Relaxed surfaces of DyCo4In (F-43m)

Miller indices refer to the conventional cell with roughly a = 7.1 Å. A slab's termination, or an adsorbate's site, needn't be the most stable one. Unless it was free, the lattice is the bulk crystal's, which may come from another functional.

A (111) slab (24 Co, 6 Dy and 6 In atoms, net moment 38.4 μB), relaxed in r2SCAN with the first 17 atoms held:
36
Lattice="4.9972 0 0 0 8.6555 0 0 0 27.5807" pbc="T T F"
In 2.499 1.429 6.511
Co 0 2.719 7.166
Dy 2.499 4.396 7.35
Co 2.499 7.278 7.277
Dy 0 8.473 7.338
Co 0 4.305 8.917
Co 2.499 0.021 9.045
Co 1.268 2.136 8.993
Co 3.729 2.136 8.993
Co 1.225 6.445 8.984
Co 3.773 6.445 8.984
In 0 0 10.5
In 2.499 4.328 10.5
Co 2.499 1.443 11.022
Co 0 5.77 11.022
Dy 0 2.885 11.52
Dy 2.499 7.213 11.52
Co 1.251 0.752 13.046
Co 3.747 0.752 13.046
Co 2.499 2.953 13.061
Co 1.229 5.071 13.072
Co 3.768 5.071 13.072
Co 0 7.182 13.075
In 0 2.934 14.559
In 2.499 7.238 14.555
Co 0 0.013 15.088
Co 2.499 4.384 15.137
Dy 2.499 1.499 15.581
Dy 0 5.777 15.774
Co 2.499 5.757 17.012
Co 1.289 8.041 17.042
Co 3.708 8.041 17.042
Co 1.253 3.54 17.14
Co 3.744 3.54 17.14
Co 0 1.481 17.241
In 2.499 1.448 18.579

A (111) slab with F added as an adsorbate (48 Co, 12 Dy, 1 F and 12 In atoms, net moment 77.5 μB), relaxed in r2SCAN with the first 38 atoms held:
73
Lattice="4.9972 8.6555 0 -4.9972 8.6555 0 0 0 27.5807" pbc="T T F"
In -2.499 10.081 6.494
In 2.499 10.081 6.494
Co 0 1.453 7.83
Co 0 10.108 7.83
Co -1.252 3.515 7.946
Co 1.252 3.515 7.946
Co -1.252 12.171 7.946
Co 1.252 12.171 7.946
Co -3.711 8.003 8.026
Co -1.286 8.003 8.026
Co 1.286 8.003 8.026
Co 3.711 8.003 8.026
Co -2.499 5.712 8.086
Co 2.499 5.712 8.086
Dy 0 5.748 9.331
Dy 0 14.403 9.331
Dy -2.499 10.119 9.486
Dy 2.499 10.119 9.486
Co 0 0 9.978
Co -2.499 4.328 9.978
Co 2.499 4.328 9.978
Co 0 8.655 9.978
In 0 2.885 10.5
In -2.499 7.213 10.5
In 2.499 7.213 10.5
In 0 11.541 10.5
Co -1.24 5.055 12.034
Co 1.24 5.055 12.034
Co 0 7.202 12.034
Co -3.738 9.382 12.034
Co -1.259 9.382 12.034
Co 1.259 9.382 12.034
Co 3.738 9.382 12.034
Co -2.499 11.529 12.034
Co 2.499 11.529 12.034
Co -1.24 13.71 12.034
Co 1.24 13.71 12.034
Co 0 15.857 12.034
Dy -2.499 7.189 13.537
Dy 0.007 2.894 13.565
Dy 2.499 7.183 13.566
Dy -0.007 11.549 13.565
Co 0 5.735 14.035
Co -2.499 10.11 14.035
Co 0 14.39 14.035
Co 2.499 10.098 14.059
In 0.005 8.646 14.624
In 4.992 8.646 14.624
In -2.499 12.965 14.729
In 2.499 12.979 14.658
Co -2.499 8.666 16.021
Co -1.22 6.441 16.093
Co 1.232 6.431 16.085
Co 2.499 8.621 16.091
Co -3.735 10.766 16.089
Co -1.262 10.766 16.089
Co 1.272 10.785 16.09
Co 3.725 10.785 16.09
Co -1.232 15.086 16.085
Co 1.22 15.096 16.093
Co 0.009 4.306 16.201
Co -0.009 12.961 16.201
Dy -2.499 4.408 17.766
Co -2.499 7.275 17.794
Dy 0.011 8.456 17.751
Dy -0.011 17.111 17.751
Co 0.006 2.703 17.92
Dy 2.499 4.433 17.945
Co 2.499 7.22 17.89
Co -0.006 11.359 17.92
In 2.499 10.085 18.549
In -2.499 10.056 18.554
F 2.499 5.979 19.427

A (111) slab with F added as an adsorbate (48 Co, 12 Dy, 1 F and 12 In atoms, net moment 77.4 μB), relaxed in r2SCAN with the first 38 atoms held:
73
Lattice="4.9972 8.6555 0 -4.9972 8.6555 0 0 0 27.5807" pbc="T T F"
In -2.499 10.081 6.494
In 2.499 10.081 6.494
Co 0 1.453 7.83
Co 0 10.108 7.83
Co -1.252 3.515 7.946
Co 1.252 3.515 7.946
Co -1.252 12.171 7.946
Co 1.252 12.171 7.946
Co -3.711 8.003 8.026
Co -1.286 8.003 8.026
Co 1.286 8.003 8.026
Co 3.711 8.003 8.026
Co -2.499 5.712 8.086
Co 2.499 5.712 8.086
Dy 0 5.748 9.331
Dy 0 14.403 9.331
Dy -2.499 10.119 9.486
Dy 2.499 10.119 9.486
Co 0 0 9.978
Co -2.499 4.328 9.978
Co 2.499 4.328 9.978
Co 0 8.655 9.978
In 0 2.885 10.5
In -2.499 7.213 10.5
In 2.499 7.213 10.5
In 0 11.541 10.5
Co -1.24 5.055 12.034
Co 1.24 5.055 12.034
Co 0 7.202 12.034
Co -3.738 9.382 12.034
Co -1.259 9.382 12.034
Co 1.259 9.382 12.034
Co 3.738 9.382 12.034
Co -2.499 11.529 12.034
Co 2.499 11.529 12.034
Co -1.24 13.71 12.034
Co 1.24 13.71 12.034
Co 0 15.857 12.034
Dy -2.497 7.197 13.537
Dy 2.518 7.21 13.548
Dy 0.007 2.873 13.573
Dy 0.014 11.551 13.563
Co 0.007 5.753 14.033
Co 2.527 10.124 14.031
Co -0.023 14.392 14.019
Co -2.485 10.091 14.056
In 0.002 8.648 14.621
In -2.476 4.315 14.729
In 2.5 4.328 14.665
In -4.981 8.652 14.778
Co -3.686 6.473 15.981
Co 2.542 8.695 16.032
Co -1.242 2.164 16.107
Co 1.229 6.472 16.1
Co -2.487 8.628 16.104
Co -3.701 10.781 16.122
Co -1.257 10.791 16.095
Co 1.303 10.823 16.113
Co -1.195 15.114 16.105
Co 0.005 4.331 16.213
Co -1.21 6.435 16.154
Co 0.01 13.011 16.177
Dy 0.15 8.629 17.726
Dy 2.489 4.429 17.776
Co 2.57 7.309 17.82
Co -0.003 11.464 17.894
Dy 2.301 13.278 17.946
Co 0.039 2.695 17.968
Co -2.199 7.391 17.989
Dy 0.219 16.575 18.102
In 2.734 10.084 18.532
In -2.506 10.096 18.567
F -3.561 6.304 19.24

A (111) slab (48 Co, 12 Dy and 12 In atoms, net moment 78.1 μB), relaxed in r2SCAN with the first 38 atoms held:
72
Lattice="4.9972 8.6555 0 -4.9972 8.6555 0 0 0 27.5807" pbc="T T F"
In -2.499 10.081 6.494
In 2.499 10.081 6.494
Co 0 1.453 7.83
Co 0 10.108 7.83
Co -1.252 3.515 7.946
Co 1.252 3.515 7.946
Co -1.252 12.171 7.946
Co 1.252 12.171 7.946
Co -3.711 8.003 8.026
Co -1.286 8.003 8.026
Co 1.286 8.003 8.026
Co 3.711 8.003 8.026
Co -2.499 5.712 8.086
Co 2.499 5.712 8.086
Dy 0 5.748 9.331
Dy 0 14.403 9.331
Dy -2.499 10.119 9.486
Dy 2.499 10.119 9.486
Co 0 0 9.978
Co -2.499 4.328 9.978
Co 2.499 4.328 9.978
Co 0 8.655 9.978
In 0 2.885 10.5
In -2.499 7.213 10.5
In 2.499 7.213 10.5
In 0 11.541 10.5
Co -1.24 5.055 12.034
Co 1.24 5.055 12.034
Co 0 7.202 12.034
Co -3.738 9.382 12.034
Co -1.259 9.382 12.034
Co 1.259 9.382 12.034
Co 3.738 9.382 12.034
Co -2.499 11.529 12.034
Co 2.499 11.529 12.034
Co -1.24 13.71 12.034
Co 1.24 13.71 12.034
Co 0 15.857 12.034
Dy 2.516 7.191 13.549
Dy 0.02 2.884 13.552
Dy -2.491 7.187 13.552
Dy 0.024 11.535 13.569
Co 0.018 5.758 14.01
Co 0.024 14.382 14.042
Co -2.483 10.097 14.061
Co 2.521 10.1 14.058
In 0.014 8.64 14.643
In -2.48 4.307 14.673
In -4.981 8.644 14.662
In -2.473 12.964 14.666
Co 2.529 8.659 16.047
Co 0.031 4.265 16.126
Co -1.181 6.408 16.093
Co 1.23 6.398 16.092
Co -2.479 8.667 16.055
Co -3.738 10.794 16.148
Co -1.254 10.762 16.125
Co 1.312 10.755 16.118
Co -1.192 15.061 16.097
Co 1.256 15.059 16.112
Co -1.21 2.135 16.153
Co 0.025 12.93 16.209
Dy -2.378 4.327 17.776
Dy 2.468 4.329 17.771
Co -2.452 7.231 17.804
Co 2.511 7.226 17.79
Dy 0.03 8.431 17.778
Dy 0.029 17.025 17.807
Co 0.038 11.338 17.947
Co 0.031 2.509 18.086
In -2.466 10.019 18.622
In 2.526 10.014 18.622
